Relaxed structures from a DFT study of N on O's site in amorphous In-Ga-Zn oxide (In:Ga:Zn = 5:1:6)

They can include metastable forms and reference structures, such as a clean host or a free molecule. Learned potentials proposed many of the starting structures, and made any amorphous part.

A periodic cell (Ga6In30NO89Zn36, charge +1), relaxed in r2SCAN:
162
Lattice="12.6607 0 0 0 12.6607 0 0 0 12.6607" pbc="T T T"
Zn 0.474 7.146 0.027
O 7.705 0.239 0.105
O 10.075 3.82 0.157
O 5.66 7.075 0.247
Zn 2.305 2.352 0.33
O 1.937 12.174 0.265
In 2.679 10.051 0.364
In 3.767 6.099 0.526
O 11.281 7.997 0.503
O 2.693 4.299 0.614
Zn 5.453 2.49 0.716
O 6.932 3.657 0.678
In 6.215 11.633 0.881
O 6.541 9.595 1.155
In 11.821 0.191 1.343
In 6.888 5.682 1.253
O 3.267 8.029 1.371
O 11.897 10.645 1.508
O 12.007 2.362 1.615
O 8.609 7.024 1.571
Zn 5.098 8.438 1.704
Zn 9.846 10.668 1.657
Zn 8.248 0.81 1.92
Ga 10.353 3.216 1.91
O 0.754 6.596 1.901
O 2.373 1.887 2.199
O 4.83 5.229 2.177
Zn 2.409 12.584 2.229
O 9.972 12.55 2.295
Zn 0.128 4.907 2.429
Zn 11.796 7.818 2.428
Zn 7.679 8.52 2.427
O 2.488 10.511 2.42
O 8.852 2.466 2.578
O 5.353 2.559 2.621
O 6.556 12.598 2.718
In 3.429 3.678 2.877
O 10.928 4.677 2.893
O 0.463 12.634 2.954
Zn 9.515 5.992 3.109
O 8.697 10.002 3.115
Zn 7.221 3.303 3.153
O 7.647 5.202 3.242
In 2.229 7.63 3.176
O 5.994 7.698 3.241
In 0.42 10.551 3.307
In 0.523 2.05 3.509
O 1.374 3.999 3.613
O 0.455 8.54 3.698
Zn 3.945 10.492 3.825
Zn 4.991 6.144 3.9
O 10.581 7.463 3.944
Zn 7.407 11.299 3.987
O 3.583 12.409 3.966
In 5.168 1.1 4.11
O 3.038 5.887 4.123
In 10.418 0.102 4.416
O 11.22 2.023 4.38
O 11.167 10.727 4.431
O 3.559 8.695 4.522
O 5.782 10.485 4.686
O 8.426 0.024 4.891
O 3.889 2.752 4.898
In 9.614 9.21 4.931
O 6.896 2.562 5.002
Zn 7.777 6.067 5.034
Zn 5.894 8.573 4.983
Zn 10.669 3.741 5.133
Ga 1.655 5.185 5.207
O 7.865 7.999 5.272
O 1.042 1.21 5.373
O 1.311 10.68 5.392
O 9.52 5.305 5.53
Zn 2.335 12.392 5.471
O 12.431 4.84 5.567
O 5.869 5.543 5.648
Zn 5.417 3.619 5.73
In 11.696 6.796 5.714
Ga 7.577 1.182 6.017
O 1.255 7 6.085
O 5.837 0.408 6.155
In 2.363 8.965 6.196
Zn 2.344 2.308 6.299
In 12.108 10.635 6.363
O 11.179 8.718 6.511
Zn 5.418 11.177 6.488
O 8.674 10.319 6.573
O 11.004 12.409 6.577
Zn 12.16 1.333 6.662
O 2.16 4.193 6.684
O 10.91 2.882 7.01
O 5.574 8.17 6.961
O 3.094 0.646 7.13
O 3.611 10.566 7.06
Ga 5.42 6.378 7.244
Zn 7.536 8.869 7.182
Zn 9.328 5.461 7.461
O 8.349 1.096 7.677
Zn 4.874 1.231 7.671
O 5.312 3.186 7.681
In 12.568 4.069 7.684
O 11.186 6.052 7.784
In 9.234 11.83 7.888
O 0.761 2.16 7.964
Zn 1.823 6.602 8.024
Zn 3.462 4.12 8.133
O 3.821 6.024 8.082
O 8.59 7.443 8.091
O 2.482 8.397 8.242
O 6.165 10.508 8.201
O 0.473 10.967 8.225
O 8.492 4.033 8.433
In 10.62 8.121 8.527
In 2.52 11.82 8.495
In 9.838 2.386 8.744
In 4.483 9.239 8.688
Ga 6.712 3.846 8.761
O 6.307 5.683 8.778
O 1.064 5.203 9.093
O 10.32 10.134 9.099
O 10.644 0.19 9.333
O 12.524 7.883 9.442
Ga 11.72 11.373 9.395
O 4.878 0.582 9.531
Zn 1.595 2.073 9.637
O 11.365 3.729 9.739
O 3.178 3.308 9.837
In 6.25 11.787 9.83
Zn 4.572 6.408 9.925
In 7.714 6.895 9.919
O 3.085 10.358 9.941
In 11.847 5.861 9.991
O 5.656 8.002 10.003
In 1.303 9.226 9.962
O 8.26 11.674 9.955
O 2.027 0.288 10.197
O 10.075 6.908 10.343
O 6.475 3.177 10.427
Zn 4.745 2.35 10.524
Zn 9.076 10.003 10.705
O 9.323 2.106 10.791
O 12.596 10.793 10.887
In 1.909 4.593 11.115
O 3.227 6.2 11.183
O 8.123 8.497 11.318
In 9.436 0.112 11.416
O 5.499 10.521 11.37
O 1.007 2.634 11.515
Zn 0.638 12.544 11.512
Zn 3.465 12.618 11.539
In 11.558 2.886 11.684
In 8.191 3.603 11.7
O 7.978 5.708 11.684
O 0.113 5.478 11.825
Zn 6.236 8.69 11.862
O 11.533 0.699 12.005
O 1.256 8.835 12.096
O 4.13 1.717 12.284
O 9.908 10.809 12.296
N 4.526 11.155 12.331
In 9.518 7.145 12.352
Zn 11.829 9.802 12.414

A periodic cell (Ga6In30NO89Zn36, charge +1), relaxed in HSE06:
162
Lattice="12.6607 0 0 0 12.6607 0 0 0 12.6607" pbc="T T T"
Zn 0.464 7.173 0.04
O 7.715 0.194 0.103
O 10.09 3.77 0.128
Zn 2.317 2.359 0.333
O 5.678 7.034 0.263
O 1.954 12.173 0.26
In 2.691 10.066 0.367
In 3.775 6.085 0.538
O 11.263 8.015 0.518
O 6.908 3.744 0.616
O 2.704 4.3 0.625
Zn 5.46 2.536 0.728
In 6.215 11.62 0.878
O 6.525 9.584 1.154
In 11.807 0.207 1.357
In 6.85 5.681 1.362
O 3.275 8.014 1.372
O 8.594 6.992 1.541
O 11.902 10.679 1.5
O 12.004 2.343 1.65
Zn 5.104 8.404 1.72
Zn 9.859 10.68 1.659
Zn 8.25 0.791 1.912
Ga 10.358 3.214 1.89
O 0.743 6.596 1.906
O 2.375 1.894 2.208
O 4.793 5.227 2.226
Zn 2.409 12.591 2.232
O 9.974 12.55 2.316
Zn 0.146 4.895 2.43
Zn 11.794 7.816 2.432
Zn 7.691 8.513 2.395
O 2.499 10.519 2.409
O 8.837 2.472 2.515
O 5.385 2.56 2.631
O 6.544 12.584 2.703
In 3.419 3.658 2.899
O 10.934 4.677 2.856
O 0.468 12.64 2.946
Zn 9.531 5.986 3.096
O 8.702 9.985 3.11
Zn 7.253 3.284 3.212
In 2.21 7.642 3.158
O 6.011 7.665 3.248
O 7.677 5.187 3.274
In 0.421 10.572 3.296
In 0.512 2.043 3.528
O 1.369 3.986 3.633
O 0.46 8.576 3.649
Zn 3.94 10.492 3.836
Zn 4.92 6.169 3.945
O 10.58 7.458 3.952
Zn 7.407 11.295 3.972
O 3.591 12.411 3.976
In 5.163 1.102 4.106
O 2.978 5.922 4.144
In 10.412 0.091 4.436
O 11.209 2.004 4.399
O 11.166 10.729 4.431
O 3.544 8.689 4.507
O 5.789 10.477 4.682
O 8.421 0.025 4.88
O 3.903 2.751 4.882
In 9.624 9.211 4.927
O 6.91 2.567 5.038
Zn 5.944 8.577 4.978
Zn 7.773 6.053 5.055
Zn 10.668 3.72 5.176
Ga 1.629 5.204 5.239
O 7.894 7.989 5.278
O 1.038 1.194 5.377
O 1.3 10.664 5.388
Zn 2.341 12.377 5.486
O 12.415 4.83 5.592
O 9.535 5.314 5.556
O 5.842 5.552 5.651
In 11.644 6.764 5.729
Zn 5.416 3.612 5.755
Ga 7.572 1.161 6.022
O 5.827 0.42 6.147
O 1.196 7.016 6.095
In 2.366 8.96 6.179
Zn 2.344 2.3 6.281
In 12.11 10.614 6.354
O 11.172 8.708 6.504
Zn 5.412 11.187 6.478
O 8.684 10.311 6.576
O 11.009 12.379 6.583
Zn 12.166 1.306 6.689
O 2.148 4.169 6.672
O 10.912 2.86 7.037
O 5.605 8.173 6.958
O 3.595 10.595 7.023
O 3.089 0.655 7.149
Ga 5.379 6.387 7.242
Zn 7.582 8.828 7.172
Zn 9.324 5.462 7.495
O 8.363 1.06 7.665
Zn 4.869 1.24 7.686
O 5.284 3.199 7.695
In 12.568 4.041 7.695
O 11.183 6.042 7.809
In 9.245 11.81 7.891
O 0.748 2.149 7.989
O 3.787 6.061 8.083
Zn 1.626 6.726 8.089
O 8.628 7.434 8.135
Zn 3.387 4.181 8.165
O 2.534 8.43 8.205
O 6.136 10.53 8.206
O 0.472 10.983 8.208
O 8.461 3.998 8.381
In 10.683 8.115 8.532
In 2.51 11.819 8.485
In 9.8 2.381 8.736
O 6.301 5.699 8.744
In 4.487 9.256 8.655
Ga 6.688 3.867 8.755
O 1.061 5.164 9.091
O 10.347 10.113 9.092
O 10.637 0.167 9.339
O 0.037 7.83 9.264
Ga 11.726 11.366 9.382
O 4.92 0.594 9.548
Zn 1.615 2.07 9.649
O 11.329 3.735 9.745
In 6.25 11.774 9.837
O 3.174 3.321 9.859
Zn 4.507 6.445 9.904
In 7.643 6.934 9.895
O 3.095 10.367 9.911
O 8.256 11.653 9.945
In 11.861 5.84 9.997
O 5.631 8.009 10.001
In 1.329 9.243 9.969
O 2.032 0.278 10.195
O 6.48 3.207 10.421
O 10.263 7.08 10.39
Zn 4.757 2.365 10.527
Zn 9.09 9.988 10.692
O 9.296 2.088 10.775
O 12.6 10.771 10.868
In 1.907 4.592 11.136
O 3.224 6.187 11.213
O 8.111 8.492 11.302
In 9.429 0.097 11.397
O 5.486 10.522 11.374
O 0.992 2.644 11.523
O 8.109 5.711 11.527
Zn 0.647 12.519 11.515
Zn 3.479 12.629 11.547
In 11.543 2.841 11.643
In 8.2 3.629 11.675
O 0.142 5.514 11.811
Zn 6.231 8.684 11.874
O 11.532 0.684 12.012
O 1.288 8.849 12.085
O 4.147 1.732 12.291
In 9.513 7.156 12.326
O 9.907 10.808 12.283
N 4.541 11.142 12.327
Zn 11.808 9.817 12.418

A periodic cell (Ga6In30NO89Zn36, net moment 1 μB), relaxed in r2SCAN:
162
Lattice="12.6607 0 0 0 12.6607 0 0 0 12.6607" pbc="T T T"
O 7.75 0.272 0.119
Zn 0.443 7.088 0.092
O 10.056 3.793 0.171
Zn 2.397 2.24 0.251
O 5.667 7.006 0.299
O 2.142 11.961 0.256
O 11.242 7.963 0.505
O 2.793 4.178 0.595
In 3.795 6.016 0.573
In 2.599 9.834 0.599
Zn 5.477 2.377 0.679
O 6.896 3.629 0.662
In 6.179 11.582 0.788
O 6.753 9.518 0.862
In 6.854 5.63 1.325
In 11.711 0.115 1.383
O 3.234 7.827 1.427
O 11.921 2.277 1.64
O 8.604 6.945 1.579
N 4.442 10.498 1.574
O 11.741 10.548 1.597
Zn 5.085 8.556 1.655
Zn 9.702 10.645 1.652
Zn 8.2 0.828 1.926
Ga 10.317 3.209 1.92
O 0.614 6.66 2.004
O 2.344 1.814 2.139
Zn 2.396 12.499 2.185
O 4.809 5.166 2.271
Zn 7.663 8.469 2.37
O 9.894 12.513 2.361
Zn 11.648 7.809 2.46
O 5.349 2.478 2.592
O 8.834 2.46 2.631
O 2.03 10.013 2.603
Zn 0.091 4.986 2.681
O 6.555 12.585 2.679
In 3.42 3.591 2.82
O 0.468 12.55 2.888
O 10.875 4.637 2.965
O 8.609 9.966 3.133
Zn 7.182 3.272 3.2
Zn 9.434 5.94 3.248
In 2.129 7.819 3.225
O 5.969 7.754 3.201
O 7.57 5.18 3.279
In 0.52 1.995 3.444
In 0.205 10.477 3.443
O 1.407 3.942 3.623
Zn 4.091 10.417 3.567
Zn 4.86 6.265 3.881
O 3.498 12.296 3.859
In 5.11 1.001 4.046
O 10.424 7.49 3.971
O 0.232 8.386 3.998
Zn 7.373 11.321 3.973
O 2.927 6.024 4.097
In 10.346 0.138 4.464
O 11.248 2.016 4.454
O 11.058 10.753 4.542
O 3.623 8.741 4.585
O 5.801 10.527 4.757
O 8.372 0.033 4.944
O 3.88 2.703 4.853
Zn 5.834 8.608 4.998
In 9.509 9.209 4.99
O 6.907 2.652 5.061
Zn 10.636 3.794 5.075
Zn 7.632 6.064 5.079
Ga 1.694 5.25 5.213
O 1.029 1.177 5.313
O 7.765 7.997 5.341
O 12.447 5.052 5.427
Zn 2.304 12.336 5.42
O 9.335 5.201 5.478
O 1.245 10.654 5.477
In 11.95 7.089 5.568
Zn 5.363 3.659 5.685
O 5.722 5.615 5.657
Ga 7.536 1.234 6.033
O 5.793 0.451 6.092
Zn 2.308 2.311 6.227
O 1.374 7.087 6.25
In 2.451 9.027 6.276
In 12.071 10.693 6.477
Zn 5.433 11.214 6.53
Zn 12.131 1.421 6.588
O 2.13 4.191 6.649
O 11.165 8.772 6.558
O 8.661 10.322 6.65
O 10.979 12.479 6.617
O 3.04 0.658 7.048
O 10.896 3.011 6.993
O 5.545 8.226 7.055
O 3.621 10.641 7.139
Zn 7.506 8.869 7.242
Ga 5.331 6.431 7.282
Zn 9.415 5.451 7.373
Zn 4.803 1.346 7.541
In 12.594 4.162 7.6
O 8.345 1.148 7.689
O 5.267 3.291 7.65
O 11.254 6.028 7.776
O 0.726 2.214 7.924
In 9.236 11.867 7.921
O 8.663 7.445 8.066
Zn 3.361 4.19 8.176
O 3.76 6.078 8.156
Zn 1.723 6.763 8.208
O 6.174 10.595 8.262
O 0.487 11.011 8.315
O 2.542 8.513 8.377
O 8.476 4.143 8.506
In 10.699 8.089 8.543
In 2.541 11.915 8.524
In 9.837 2.466 8.746
Ga 6.669 3.895 8.759
O 6.267 5.753 8.819
In 4.502 9.359 8.786
O 1.101 5.166 9.109
O 10.378 10.107 9.14
O 4.829 0.645 9.332
O 10.652 0.193 9.372
O -0.001 7.835 9.39
Ga 11.727 11.387 9.484
Zn 1.516 2.073 9.623
O 3.141 3.277 9.837
O 11.374 3.691 9.784
In 6.283 11.969 9.831
In 7.874 6.758 9.855
O 8.285 11.674 9.945
In 11.888 5.796 10.005
Zn 4.559 6.485 9.976
In 1.331 9.29 10.045
O 5.564 8.126 10.128
O 3.11 10.502 10.083
O 2.022 0.321 10.249
O 6.44 3.139 10.394
O 10.159 6.877 10.352
Zn 4.696 2.271 10.486
Zn 9.059 9.981 10.683
O 9.324 2.096 10.785
O 12.597 10.779 10.979
In 1.932 4.55 11.151
O 3.234 6.161 11.232
O 8.182 8.402 11.215
In 9.435 0.104 11.424
O 0.999 2.598 11.537
Zn 3.581 12.297 11.459
O 8.013 5.651 11.643
O 5.329 11.429 11.555
Zn 0.729 12.498 11.616
In 11.558 2.841 11.728
In 8.157 3.554 11.693
O 0.135 5.435 11.853
Zn 6.327 8.546 11.858
O 11.571 0.634 12.035
O 1.231 8.766 12.128
O 4.175 1.549 12.25
O 9.867 10.785 12.3
In 9.512 7.074 12.361
Zn 11.757 9.774 12.463

A periodic cell (Ga6In30NO89Zn36, net moment 1 μB), relaxed in HSE06:
162
Lattice="12.6607 0 0 0 12.6607 0 0 0 12.6607" pbc="T T T"
O 7.791 0.217 0.123
Zn 0.465 7.117 0.078
O 10.07 3.675 0.165
O 2.152 11.952 0.249
Zn 2.377 2.269 0.284
O 5.685 6.947 0.315
O 11.242 7.971 0.477
In 3.803 5.989 0.603
In 2.625 9.832 0.594
Zn 5.459 2.403 0.727
O 6.895 3.634 0.653
O 2.743 4.195 0.671
O 6.735 9.489 0.836
In 6.199 11.553 0.776
In 11.704 0.117 1.402
In 6.861 5.602 1.357
O 3.247 7.807 1.433
O 8.605 6.935 1.564
N 4.457 10.487 1.564
O 11.729 10.559 1.591
O 11.936 2.245 1.692
Zn 5.094 8.514 1.655
Zn 9.691 10.663 1.652
Zn 8.198 0.818 1.923
Ga 10.334 3.178 1.928
O 0.609 6.666 1.991
O 2.356 1.806 2.17
Zn 2.383 12.487 2.184
O 4.805 5.144 2.3
Zn 11.651 7.811 2.427
Zn 7.659 8.462 2.355
O 9.898 12.515 2.381
O 8.837 2.449 2.628
O 5.374 2.479 2.639
Zn 0.122 4.966 2.628
O 2.023 10.017 2.577
O 6.536 12.578 2.659
In 3.412 3.586 2.851
O 10.896 4.626 2.934
O 0.466 12.54 2.887
O 8.597 9.964 3.129
In 2.129 7.828 3.207
O 5.97 7.75 3.222
Zn 7.219 3.264 3.27
O 7.589 5.179 3.281
Zn 9.459 5.929 3.256
In 0.204 10.482 3.43
In 0.526 1.974 3.466
O 1.395 3.927 3.638
Zn 4.1 10.405 3.572
Zn 4.832 6.272 3.896
O 10.436 7.51 3.949
O 3.493 12.282 3.865
In 5.074 0.986 4.036
O 0.241 8.4 3.961
Zn 7.363 11.332 3.964
O 2.894 6.033 4.088
In 10.33 0.133 4.478
O 11.255 1.994 4.493
O 11.055 10.756 4.535
O 3.602 8.736 4.579
O 5.8 10.536 4.765
O 8.358 0.049 4.942
O 3.891 2.709 4.862
Zn 5.865 8.623 5.007
In 9.515 9.217 4.975
O 6.984 2.74 5.149
Zn 10.657 3.8 5.068
Zn 7.618 6.059 5.075
Ga 1.679 5.254 5.211
O 1.034 1.166 5.322
O 7.796 7.997 5.331
O 12.437 5.086 5.428
O 9.348 5.213 5.441
Zn 2.309 12.323 5.44
In 11.979 7.127 5.502
O 1.218 10.648 5.467
Zn 5.373 3.664 5.711
O 5.712 5.641 5.676
Ga 7.537 1.253 6.037
O 5.781 0.5 6.066
Zn 2.298 2.314 6.231
O 1.364 7.108 6.233
In 2.437 9.039 6.258
O 11.184 8.761 6.539
In 12.056 10.695 6.464
Zn 5.407 11.251 6.52
Zn 12.109 1.43 6.586
O 2.117 4.198 6.642
O 10.969 12.47 6.618
O 8.684 10.315 6.664
O 10.877 3.042 7.009
O 3.034 0.674 7.079
O 5.589 8.251 7.064
O 3.575 10.673 7.092
Zn 7.565 8.818 7.227
Zn 9.458 5.448 7.325
Ga 5.337 6.464 7.304
Zn 4.8 1.367 7.56
In 12.595 4.173 7.591
O 8.364 1.152 7.683
O 5.256 3.328 7.673
O 11.277 5.994 7.82
O 0.699 2.232 7.921
In 9.23 11.871 7.929
O 8.727 7.407 8.047
Zn 3.325 4.238 8.196
O 3.766 6.108 8.163
Zn 1.679 6.796 8.203
O 2.544 8.538 8.343
O 6.109 10.67 8.262
O 0.458 11.01 8.297
O 8.46 4.21 8.524
In 10.754 8.064 8.524
In 2.487 11.915 8.508
In 9.794 2.515 8.739
Ga 6.644 3.946 8.776
O 6.281 5.811 8.846
In 4.478 9.409 8.758
O 1.105 5.158 9.102
O 10.374 10.044 9.148
O 10.638 0.121 9.397
O 4.877 0.714 9.356
O 0.048 7.823 9.367
Ga 11.709 11.32 9.486
Zn 1.516 2.087 9.616
O 3.12 3.289 9.842
O 11.347 3.678 9.803
In 8.032 6.616 9.818
In 6.264 11.986 9.845
O 8.257 11.643 9.931
In 11.9 5.769 10.008
Zn 4.539 6.532 9.986
In 1.36 9.281 10.044
O 3.084 10.54 10.035
O 1.997 0.331 10.235
O 5.387 8.224 10.182
O 6.446 3.194 10.407
O 10.217 6.897 10.364
Zn 4.702 2.323 10.5
O 9.287 2.057 10.747
Zn 9.015 9.937 10.655
O 12.6 10.735 10.975
O 8.156 8.325 11.147
In 1.924 4.545 11.165
O 3.281 6.075 11.27
In 9.432 0.066 11.392
O 0.983 2.612 11.55
Zn 3.571 12.371 11.458
O 8.118 5.597 11.626
O 5.312 11.516 11.573
Zn 0.731 12.454 11.605
In 11.548 2.778 11.693
In 8.165 3.513 11.709
O 0.159 5.466 11.839
Zn 6.322 8.471 11.835
O 11.569 0.602 12.053
O 1.334 8.743 12.094
O 4.159 1.616 12.265
O 9.836 10.746 12.276
In 9.506 7.09 12.356
Zn 11.689 9.795 12.45

A periodic cell (Ga6In30NO89Zn36, charge -1), relaxed in r2SCAN:
162
Lattice="12.6607 0 0 0 12.6607 0 0 0 12.6607" pbc="T T T"
O 7.73 0.266 0.101
Zn 0.475 7.109 0.116
O 10.053 3.756 0.186
Zn 2.399 2.223 0.271
O 5.704 7.052 0.326
O 2.121 11.984 0.256
O 11.247 7.965 0.49
O 2.809 4.166 0.622
In 3.83 6.007 0.582
In 2.659 9.837 0.623
Zn 5.482 2.351 0.704
O 6.879 3.634 0.666
O 7.167 9.58 0.723
In 6.189 11.465 0.786
In 6.866 5.635 1.344
In 11.676 0.074 1.383
O 3.202 7.767 1.438
N 4.485 10.426 1.548
O 8.634 6.92 1.58
Zn 5.094 8.571 1.626
O 11.667 10.525 1.613
Zn 9.588 10.629 1.583
O 11.906 2.242 1.652
Zn 8.16 0.82 1.905
Ga 10.308 3.177 1.935
O 0.565 6.644 2.024
O 2.359 1.794 2.159
Zn 2.396 12.463 2.181
O 4.831 5.162 2.284
Zn 7.67 8.493 2.305
O 9.848 12.493 2.349
Zn 11.621 7.81 2.458
O 8.816 2.436 2.637
O 5.364 2.477 2.619
O 1.949 9.953 2.589
Zn 0.077 4.973 2.721
O 6.535 12.578 2.677
In 3.418 3.598 2.827
O 0.449 12.528 2.878
O 10.86 4.602 2.987
Zn 7.185 3.264 3.24
Zn 9.436 5.933 3.249
In 2.104 7.816 3.218
O 5.996 7.758 3.175
O 8.599 9.966 3.172
O 7.578 5.171 3.289
In 0.519 1.965 3.437
In 0.166 10.456 3.443
Zn 4.088 10.41 3.493
O 1.401 3.917 3.632
Zn 4.846 6.305 3.869
O 3.457 12.28 3.878
In 5.069 0.958 4.016
O 10.408 7.486 3.977
O 0.21 8.361 4.025
Zn 7.361 11.324 3.969
O 2.92 6.006 4.08
In 10.32 0.123 4.449
O 11.239 1.996 4.465
O 3.628 8.73 4.574
O 11.043 10.751 4.56
O 5.782 10.545 4.758
O 3.889 2.703 4.854
O 8.354 0.037 4.965
Zn 5.84 8.629 4.971
In 9.493 9.201 4.994
O 6.987 2.751 5.138
Zn 10.622 3.782 5.066
Zn 7.621 6.06 5.079
Ga 1.698 5.26 5.222
O 1.019 1.172 5.318
O 12.45 5.052 5.415
O 7.747 7.989 5.36
Zn 2.286 12.319 5.439
O 9.336 5.202 5.471
O 1.225 10.64 5.482
In 11.952 7.09 5.569
Zn 5.366 3.668 5.681
O 5.702 5.635 5.656
Ga 7.532 1.264 6.036
O 5.783 0.491 6.064
Zn 2.308 2.314 6.205
O 1.388 7.074 6.255
In 2.46 9.032 6.265
In 12.057 10.695 6.487
Zn 5.418 11.239 6.519
Zn 12.111 1.426 6.578
O 11.168 8.766 6.567
O 10.962 12.484 6.614
O 2.133 4.188 6.65
O 8.659 10.31 6.666
O 10.88 3.031 6.997
O 3.032 0.676 7.051
O 5.545 8.248 7.07
O 3.604 10.665 7.127
Zn 7.508 8.85 7.248
Ga 5.323 6.454 7.282
Zn 9.444 5.456 7.351
Zn 4.796 1.371 7.527
In 12.601 4.169 7.59
O 8.338 1.167 7.699
O 5.261 3.319 7.652
O 11.286 6.021 7.774
O 0.703 2.218 7.924
In 9.226 11.876 7.915
O 8.706 7.42 8.036
Zn 3.352 4.21 8.191
O 3.762 6.094 8.17
Zn 1.73 6.778 8.218
O 6.158 10.639 8.248
O 0.476 11.036 8.313
O 2.539 8.535 8.371
O 8.479 4.2 8.549
In 2.525 11.934 8.524
In 10.723 8.086 8.553
In 9.833 2.483 8.753
Ga 6.658 3.916 8.762
O 6.269 5.783 8.824
In 4.497 9.396 8.792
O 1.123 5.16 9.107
O 10.388 10.104 9.133
O 4.841 0.682 9.313
O 10.646 0.199 9.371
O 0.021 7.834 9.401
Ga 11.72 11.393 9.492
Zn 1.503 2.083 9.621
O 3.134 3.271 9.837
O 11.381 3.684 9.803
In 7.979 6.643 9.816
In 6.28 11.995 9.828
O 8.28 11.671 9.927
In 11.929 5.783 10.018
Zn 4.586 6.532 9.986
In 1.341 9.302 10.064
O 3.095 10.533 10.074
O 5.49 8.204 10.188
O 2.015 0.34 10.251
O 10.195 6.835 10.35
O 6.435 3.159 10.394
Zn 4.695 2.275 10.493
Zn 9.044 9.977 10.674
O 9.305 2.096 10.776
O 12.602 10.784 10.978
O 8.212 8.345 11.093
In 1.957 4.537 11.175
O 3.287 6.116 11.242
In 9.417 0.103 11.416
O 5.325 11.462 11.536
Zn 3.574 12.294 11.486
O 1 2.599 11.555
Zn 0.725 12.508 11.621
In 11.559 2.821 11.741
In 8.149 3.538 11.712
O 8.037 5.632 11.654
O 0.18 5.454 11.866
Zn 6.404 8.58 11.861
O 11.56 0.631 12.038
O 1.252 8.789 12.145
O 9.894 10.795 12.25
O 4.174 1.562 12.255
In 9.508 7.099 12.353
Zn 11.773 9.783 12.473

A periodic cell (Ga6In30NO89Zn36, charge -1), relaxed in HSE06:
162
Lattice="12.6607 0 0 0 12.6607 0 0 0 12.6607" pbc="T T T"
O 7.767 0.203 0.112
Zn 0.489 7.137 0.104
O 10.068 3.662 0.177
Zn 2.379 2.254 0.297
O 5.711 7.002 0.341
O 2.127 11.983 0.251
O 11.241 7.975 0.469
In 3.829 5.989 0.609
In 2.68 9.842 0.625
Zn 5.467 2.387 0.736
O 6.879 3.653 0.651
O 2.762 4.186 0.68
O 7.122 9.537 0.713
In 6.187 11.435 0.786
In 11.679 0.084 1.402
In 6.86 5.62 1.38
O 3.215 7.75 1.449
O 8.635 6.902 1.564
Zn 5.101 8.556 1.629
N 4.486 10.417 1.551
O 11.665 10.544 1.606
Zn 9.597 10.653 1.592
O 11.922 2.218 1.697
Zn 8.16 0.803 1.906
Ga 10.322 3.151 1.938
O 0.559 6.652 2.01
O 2.365 1.792 2.182
Zn 2.396 12.457 2.183
O 4.819 5.141 2.309
Zn 7.677 8.479 2.296
Zn 11.623 7.811 2.433
O 9.864 12.5 2.371
O 8.816 2.429 2.622
O 5.381 2.476 2.65
O 1.932 9.951 2.567
Zn 0.104 4.955 2.668
O 6.521 12.57 2.667
In 3.409 3.589 2.852
O 0.455 12.522 2.88
O 10.879 4.591 2.959
O 5.996 7.75 3.189
In 2.102 7.828 3.203
O 8.595 9.964 3.164
Zn 7.213 3.256 3.286
O 7.591 5.168 3.292
Zn 9.457 5.919 3.252
In 0.166 10.464 3.434
In 0.527 1.949 3.459
Zn 4.096 10.41 3.497
O 1.39 3.907 3.646
Zn 4.815 6.312 3.877
O 3.461 12.279 3.89
In 5.055 0.954 4.013
O 10.415 7.5 3.959
O 0.213 8.376 3.992
Zn 7.355 11.331 3.965
O 2.885 6.022 4.079
In 10.311 0.121 4.467
O 11.247 1.978 4.497
O 3.609 8.73 4.569
O 11.042 10.754 4.554
O 5.786 10.547 4.767
O 3.896 2.71 4.859
O 8.348 0.049 4.96
Zn 5.864 8.637 4.974
In 9.5 9.209 4.981
Zn 10.644 3.788 5.062
Zn 7.611 6.057 5.074
O 7.024 2.788 5.187
Ga 1.682 5.263 5.221
O 1.027 1.161 5.328
O 7.777 7.99 5.347
O 12.439 5.082 5.421
O 9.343 5.208 5.442
In 11.973 7.121 5.515
O 1.203 10.635 5.475
Zn 2.296 12.307 5.46
Zn 5.375 3.672 5.7
O 5.695 5.655 5.667
Ga 7.532 1.268 6.04
O 5.774 0.521 6.053
Zn 2.308 2.316 6.203
O 1.373 7.095 6.242
In 2.448 9.041 6.249
In 12.046 10.693 6.476
Zn 5.394 11.261 6.513
Zn 12.099 1.43 6.583
O 2.118 4.192 6.644
O 11.181 8.757 6.551
O 10.957 12.472 6.618
O 8.678 10.306 6.676
O 10.868 3.052 7.012
O 3.026 0.691 7.087
O 5.583 8.264 7.075
O 3.561 10.691 7.086
Zn 7.56 8.806 7.229
Zn 9.478 5.451 7.317
Ga 5.328 6.476 7.295
Zn 4.797 1.381 7.549
In 12.601 4.175 7.585
O 8.361 1.163 7.688
O 5.254 3.347 7.667
O 11.3 5.994 7.814
O 0.679 2.234 7.928
In 9.225 11.876 7.925
O 8.755 7.392 8.025
Zn 3.319 4.25 8.205
O 3.768 6.118 8.175
Zn 1.688 6.806 8.211
O 2.547 8.551 8.341
O 6.094 10.694 8.257
O 0.452 11.035 8.297
O 8.464 4.234 8.542
In 10.767 8.065 8.538
In 2.479 11.926 8.512
In 9.796 2.518 8.746
Ga 6.639 3.956 8.772
O 6.284 5.826 8.835
In 4.479 9.424 8.769
O 1.121 5.154 9.101
O 10.385 10.052 9.139
O 4.9 0.745 9.341
O 10.633 0.136 9.394
O 0.065 7.827 9.375
Ga 11.706 11.336 9.492
Zn 1.511 2.093 9.616
O 3.118 3.285 9.841
O 11.348 3.678 9.821
In 8.075 6.567 9.787
In 6.263 12 9.848
O 8.256 11.646 9.916
In 11.932 5.763 10.019
Zn 4.576 6.556 9.993
O 3.079 10.553 10.031
In 1.37 9.29 10.066
O 1.999 0.342 10.237
O 5.376 8.263 10.222
O 6.442 3.215 10.406
O 10.245 6.872 10.357
Zn 4.703 2.325 10.505
O 9.272 2.064 10.746
Zn 9.014 9.944 10.653
O 12.606 10.745 10.972
O 8.188 8.296 11.056
In 1.95 4.538 11.185
O 3.337 6.039 11.271
In 9.411 0.073 11.393
Zn 3.567 12.365 11.492
O 0.984 2.615 11.562
O 8.13 5.596 11.618
O 5.308 11.53 11.56
Zn 0.727 12.469 11.61
In 11.547 2.767 11.706
In 8.159 3.518 11.719
O 0.202 5.488 11.845
Zn 6.392 8.517 11.844
O 11.559 0.605 12.055
O 1.343 8.771 12.119
O 9.87 10.767 12.234
O 4.16 1.625 12.266
In 9.5 7.111 12.343
Zn 11.713 9.801 12.461
